Relaxed crystal structures

TiO2 (P42/mnm), relaxed in r2SCAN:
{"group": "P4_2/mnm", "cell": {"a": 4.597, "c": 2.954}, "sites": [["Ti", "2a", 0, 0, 0], ["O", "4f", 0.3046, 0.3046, 0]]}

Ti2O3 (Pnma), relaxed in r2SCAN:
{"group": "Pnma", "cell": {"a": 7.814, "b": 2.831, "c": 8.134}, "sites": [["Ti", "4c", 0.031, 0.25, 0.1837], ["Ti", "4c", 0.1963, 0.25, 0.5193], ["O", "4c", 0.1212, 0.25, 0.9472], ["O", "4c", 0.2932, 0.25, 0.1901], ["O", "4c", 0.4418, 0.25, 0.8753]]}

Sc2O3 (Pnma), no spin, relaxed in r2SCAN:
{"group": "Pnma", "cell": {"a": 8.218, "b": 3.044, "c": 8.274}, "sites": [["Sc", "4c", 0.0043, 0.25, 0.1863], ["Sc", "4c", 0.1866, 0.25, 0.5096], ["O", "4c", 0.1147, 0.25, 0.9399], ["O", "4c", 0.2739, 0.25, 0.1858], ["O", "4c", 0.4518, 0.25, 0.871]]}

SnO2 (P42/mnm), relaxed in r2SCAN:
{"group": "P4_2/mnm", "cell": {"a": 4.76, "c": 3.201}, "sites": [["Sn", "2a", 0, 0, 0], ["O", "4f", 0.3059, 0.3059, 0]]}

TiSn4O10 (P-1), relaxed in r2SCAN:
{"group": "P-1", "cell": {"a": 4.732, "b": 5.679, "c": 13.373, "alpha": 78.88, "beta": 89.95, "gamma": 89.94}, "sites": [["Ti", "2i", 0, 0.3982, 0.8014], ["Sn", "1a", 0, 0, 0], ["Sn", "1e", 0.5, 0.5, 0], ["Sn", "2i", 0, 0.7963, 0.6016], ["Sn", "2i", 0.4977, 0.3003, 0.6025], ["Sn", "2i", 0.4998, 0.1015, 0.1995], ["O", "2i", 0.1895, 0.3236, 0.9343], ["O", "2i", 0.1914, 0.5253, 0.3325], ["O", "2i", 0.1911, 0.7026, 0.7435], ["O", "2i", 0.1907, 0.9063, 0.142], ["O", "2i", 0.1909, 0.1184, 0.5399], ["O", "2i", 0.2937, 0.2161, 0.7413], ["O", "2i", 0.2939, 0.4177, 0.1385], ["O", "2i", 0.3067, 0.6175, 0.5387], ["O", "2i", 0.3121, 0.0229, 0.3395], ["O", "2i", 0.3115, 0.8219, 0.9409]]}

Ti3Sn7O20 (Cmmm), relaxed in r2SCAN:
{"group": "Cmmm", "cell": {"a": 6.657, "b": 6.662, "c": 15.678}, "sites": [["Ti", "2a", 0, 0, 0], ["Ti", "4l", 0, 0.5, 0.2995], ["Sn", "2c", 0.5, 0, 0.5], ["Sn", "4k", 0, 0, 0.1993], ["Sn", "4k", 0, 0, 0.3975], ["Sn", "4l", 0, 0.5, 0.0995], ["O", "4h", 0.1942, 0, 0.5], ["O", "4i", 0, 0.2972, 0], ["O", "8n", 0, 0.3088, 0.2032], ["O", "8n", 0, 0.3092, 0.3955], ["O", "8o", 0.1912, 0, 0.0959], ["O", "8o", 0.2029, 0, 0.2987]]}

Ti3Sn2O10 (Cmm2), relaxed in r2SCAN:
{"group": "Cmm2", "cell": {"a": 6.591, "b": 6.597, "c": 15.296}, "sites": [["Ti", "2a", 0, 0, 0], ["Ti", "2a", 0, 0, 0.192], ["Ti", "2a", 0, 0, 0.3916], ["Ti", "2a", 0, 0, 0.591], ["Ti", "2b", 0, 0.5, 0.0917], ["Ti", "2b", 0, 0.5, 0.6894], ["Sn", "2a", 0, 0, 0.791], ["Sn", "2b", 0, 0.5, 0.2893], ["Sn", "2b", 0, 0.5, 0.4926], ["Sn", "2b", 0, 0.5, 0.8946], ["O", "4d", 0.297, 0, 0.3909], ["O", "4d", 0.2999, 0, 0.1869], ["O", "4d", 0.2999, 0, 0.5951], ["O", "4d", 0.3011, 0, 0.9993], ["O", "4d", 0.3088, 0, 0.7879], ["O", "4e", 0, 0.1876, 0.2906], ["O", "4e", 0, 0.1877, 0.4907], ["O", "4e", 0, 0.1913, 0.8978], ["O", "4e", 0, 0.1941, 0.0935], ["O", "4e", 0, 0.1994, 0.6858]]}

Ti4SnO10 (P-1), relaxed in r2SCAN:
{"group": "P-1", "cell": {"a": 4.641, "b": 5.525, "c": 12.885, "alpha": 101.91, "beta": 90.05, "gamma": 90.03}, "sites": [["Ti", "1a", 0, 0, 0], ["Ti", "1e", 0.5, 0.5, 0], ["Ti", "2i", 0.0006, 0.5774, 0.4009], ["Ti", "2i", 0.4835, 0.9136, 0.5986], ["Ti", "2i", 0.4972, 0.2968, 0.1996], ["Sn", "2i", 0.0023, 0.7988, 0.2011], ["O", "2i", 0.1949, 0.3458, 0.4625], ["O", "2i", 0.1959, 0.1449, 0.6542], ["O", "2i", 0.2004, 0.5324, 0.265], ["O", "2i", 0.1998, 0.7443, 0.0555], ["O", "2i", 0.1988, 0.9362, 0.8642], ["O", "2i", 0.3018, 0.2481, 0.0624], ["O", "2i", 0.2985, 0.6488, 0.6614], ["O", "2i", 0.3084, 0.8442, 0.4604], ["O", "2i", 0.3179, 0.0449, 0.2625], ["O", "2i", 0.3171, 0.4443, 0.8607]]}

TiSn3O8 (Cmmm), relaxed in r2SCAN:
{"group": "Cmmm", "cell": {"a": 6.677, "b": 6.664, "c": 6.296}, "sites": [["Ti", "2a", 0, 0, 0], ["Sn", "2d", 0, 0, 0.5], ["Sn", "4l", 0, 0.5, 0.2458], ["O", "4i", 0, 0.2971, 0], ["O", "4j", 0, 0.3057, 0.5], ["O", "8o", 0.1908, 0, 0.2397]]}
